Relaxed structures: Fm-3m ThSe(100) on Fm-3m Co2MnSn(100)

1 cell of ThSe(100) on 1 of Co2MnSn(100), with [01-1] along [011]; the film is strained by +0.1% and +0.1% in the plane and +0.2% along its normal. The learned potential PET-MAD placed the film on the substrate, for up to three pairs of terminations. DFT then relaxed up to 6 Å on each side of the interface, with the rest of the substrate held and the rest of the film rigid, and the same atoms of each slab alone.

The interface (8 Co, 4 Mn, 4 Se, 4 Sn and 4 Th atoms), relaxed in r2SCAN+rVV10:
24
Lattice="4.197 0 0 0 4.197 0 0 0 35.84" pbc="T T F"
Mn 0 0 6.716
Sn 2.099 2.099 6.716
Co 2.099 0 8.2
Co 0 2.099 8.2
Sn 0 0 9.684
Mn 2.099 2.099 9.684
Co 2.099 0 11.167
Co 0 2.099 11.167
Sn 2.097 2.101 12.645
Mn 0.001 4.196 12.653
Co 2.104 0.004 14.118
Co 4.195 2.087 14.118
Mn 2.099 2.098 15.599
Sn 0.005 4.187 15.641
Co 2.104 0.005 17.044
Co 4.195 2.088 17.044
Th 2.097 2.105 18.838
Se 0 0.003 20.228
Th 4.191 0.015 23.036
Se 2.093 2.111 23.132
Se 0.002 4.171 25.929
Th 2.099 2.072 26.289
Th 0.011 4.128 28.78
Se 2.109 2.031 29.381

The strained slab of Fm-3m ThSe(100) alone (4 Se and 4 Th atoms), relaxed in r2SCAN+rVV10:
8
Lattice="4.197 0 0 0 4.197 0 0 0 23.04" pbc="T T F"
Se 4.195 4.178 6.766
Th 2.096 2.079 7.379
Th 0.006 4.195 9.908
Se 2.105 2.098 10.303
Se 0.013 4.19 12.901
Th 2.111 2.092 13.26
Th 0.022 4.148 15.752
Se 2.121 2.051 16.353

The interface (8 Co, 4 Mn, 4 Se, 4 Sn and 4 Th atoms), relaxed in r2SCAN+rVV10:
24
Lattice="4.197 0 0 0 4.197 0 0 0 35.84" pbc="T T F"
Co 2.099 0 6.519
Co 0 2.099 6.519
Sn 0 0 8.002
Mn 2.099 2.099 8.002
Co 2.099 0 9.486
Co 0 2.099 9.486
Mn 0 0 10.97
Sn 2.099 2.099 10.97
Co 2.098 0 12.453
Co 4.196 2.099 12.454
Sn 4.196 0.001 13.913
Mn 2.097 2.099 13.953
Co 4.195 2.099 15.44
Co 2.098 0.001 15.462
Mn 4.194 0.002 16.835
Sn 2.097 2.1 16.986
Th 2.1 0.006 19.631
Se 0.001 2.105 19.822
Th 0.003 2.091 22.732
Se 2.102 4.188 22.807
Se 0.021 2.032 25.609
Th 2.118 4.13 25.969
Th 0.03 1.99 28.46
Se 2.128 4.09 29.061
